Relaxed structures: Cs2PbCl2Br2

In Cs2PbCl2Br2, every Pb atom was replaced by Ge, Sn or Ba. Each began in the structure of Cs2PbCl2Br2, and the atoms and the lattice relaxed within its symmetry.

Cs2PbCl2Br2 (I4/mmm), relaxed in mBEEF (VASP):
{"group": "I4/mmm", "cell": {"a": 5.687, "c": 18.369}, "sites": [["Br", "4e", 0, 0, 0.1647], ["Cl", "4c", 0, 0.5, 0], ["Cs", "4e", 0, 0, 0.3614], ["Pb", "2a", 0, 0, 0]]}

Cs2PbCl2Br2 (I4/mmm), relaxed in LDA (SIESTA):
{"group": "I4/mmm", "cell": {"a": 5.466, "c": 17.266}, "sites": [["Br", "4e", 0, 0, 0.1696], ["Cl", "4c", 0, 0.5, 0], ["Cs", "4e", 0, 0, 0.3647], ["Pb", "2a", 0, 0, 0]]}

Cs2GeCl2Br2 (I4/mmm), unstable to distortion according to a learned potential, relaxed in PBEsol (our DFT code):
{"group": "I4/mmm", "cell": {"a": 5.262, "c": 17.601}, "sites": [["Br", "4e", 0, 0, 0.158], ["Cl", "4c", 0, 0.5, 0], ["Cs", "4e", 0, 0, 0.3627], ["Ge", "2a", 0, 0, 0]]}

Cs2GeCl2Br2 (I4/mmm), unstable to distortion according to a learned potential, relaxed in mBEEF (VASP):
{"group": "I4/mmm", "cell": {"a": 5.397, "c": 18.046}, "sites": [["Br", "4e", 0, 0, 0.1565], ["Cl", "4c", 0, 0.5, 0], ["Cs", "4e", 0, 0, 0.3609], ["Ge", "2a", 0, 0, 0]]}

Cs2GeCl2Br2 (I4/mmm), unstable to distortion according to a learned potential, relaxed in LDA (SIESTA):
{"group": "I4/mmm", "cell": {"a": 5.148, "c": 17.083}, "sites": [["Br", "4e", 0, 0, 0.1612], ["Cl", "4c", 0, 0.5, 0], ["Cs", "4e", 0, 0, 0.3623], ["Ge", "2a", 0, 0, 0]]}

Cs2SnCl2Br2 (I4/mmm), relaxed in r2SCAN (our DFT code):
{"group": "I4/mmm", "cell": {"a": 5.569, "c": 18.11}, "sites": [["Br", "4e", 0, 0, 0.1637], ["Cl", "4c", 0, 0.5, 0], ["Cs", "4e", 0, 0, 0.3633], ["Sn", "2a", 0, 0, 0]]}

Cs2SnCl2Br2 (I4/mmm), relaxed in PBEsol (our DFT code):
{"group": "I4/mmm", "cell": {"a": 5.516, "c": 17.806}, "sites": [["Br", "4e", 0, 0, 0.1646], ["Cl", "4c", 0, 0.5, 0], ["Cs", "4e", 0, 0, 0.3636], ["Sn", "2a", 0, 0, 0]]}

Cs2SnCl2Br2 (I4/mmm), relaxed in mBEEF (VASP):
{"group": "I4/mmm", "cell": {"a": 5.6, "c": 18.346}, "sites": [["Br", "4e", 0, 0, 0.1628], ["Cl", "4c", 0, 0.5, 0], ["Cs", "4e", 0, 0, 0.3611], ["Sn", "2a", 0, 0, 0]]}

Cs2SnCl2Br2 (I4/mmm), relaxed in LDA (SIESTA):
{"group": "I4/mmm", "cell": {"a": 5.381, "c": 17.247}, "sites": [["Br", "4e", 0, 0, 0.1676], ["Cl", "4c", 0, 0.5, 0], ["Cs", "4e", 0, 0, 0.3641], ["Sn", "2a", 0, 0, 0]]}

Cs2BaCl2Br2 (I4/mmm), unstable to distortion according to a learned potential, relaxed in PBEsol (our DFT code):
{"group": "I4/mmm", "cell": {"a": 5.858, "c": 18.176}, "sites": [["Ba", "2a", 0, 0, 0], ["Br", "4e", 0, 0, 0.1718], ["Cl", "4c", 0, 0.5, 0], ["Cs", "4e", 0, 0, 0.3619]]}

Cs2BaCl2Br2 (I4/mmm), unstable to distortion according to a learned potential, relaxed in mBEEF (VASP):
{"group": "I4/mmm", "cell": {"a": 5.941, "c": 18.684}, "sites": [["Ba", "2a", 0, 0, 0], ["Br", "4e", 0, 0, 0.1706], ["Cl", "4c", 0, 0.5, 0], ["Cs", "4e", 0, 0, 0.3601]]}

Cs2BaCl2Br2 (I4/mmm), unstable to distortion according to a learned potential, relaxed in LDA (SIESTA):
{"group": "I4/mmm", "cell": {"a": 5.684, "c": 17.496}, "sites": [["Ba", "2a", 0, 0, 0], ["Br", "4e", 0, 0, 0.1747], ["Cl", "4c", 0, 0.5, 0], ["Cs", "4e", 0, 0, 0.3646]]}

Cs2BaCl2Br2 (I4/mmm), held on the lattice of Cs2PbCl2Br2, relaxed in r2SCAN (our DFT code):
{"group": "I4/mmm", "cell": {"a": 5.658, "c": 18.161}, "sites": [["Ba", "2a", 0, 0, 0], ["Br", "4e", 0, 0, 0.173], ["Cl", "4c", 0, 0.5, 0], ["Cs", "4e", 0, 0, 0.3621]]}

Cs2BaCl2Br2 (I4/mmm), held on the lattice of Cs2PbCl2Br2, relaxed in PBEsol (our DFT code):
{"group": "I4/mmm", "cell": {"a": 5.604, "c": 17.851}, "sites": [["Ba", "2a", 0, 0, 0], ["Br", "4e", 0, 0, 0.1735], ["Cl", "4c", 0, 0.5, 0], ["Cs", "4e", 0, 0, 0.3625]]}

Cs2BaCl2Br2 (I4/mmm), held on the lattice of Cs2PbCl2Br2, relaxed in mBEEF (VASP):
{"group": "I4/mmm", "cell": {"a": 5.687, "c": 18.366}, "sites": [["Ba", "2a", 0, 0, 0], ["Br", "4e", 0, 0, 0.1722], ["Cl", "4c", 0, 0.5, 0], ["Cs", "4e", 0, 0, 0.3601]]}

Cs2BaCl2Br2 (I4/mmm), held on the lattice of Cs2PbCl2Br2, relaxed in LDA (SIESTA):
{"group": "I4/mmm", "cell": {"a": 5.466, "c": 17.275}, "sites": [["Ba", "2a", 0, 0, 0], ["Br", "4e", 0, 0, 0.1757], ["Cl", "4c", 0, 0.5, 0], ["Cs", "4e", 0, 0, 0.3648]]}
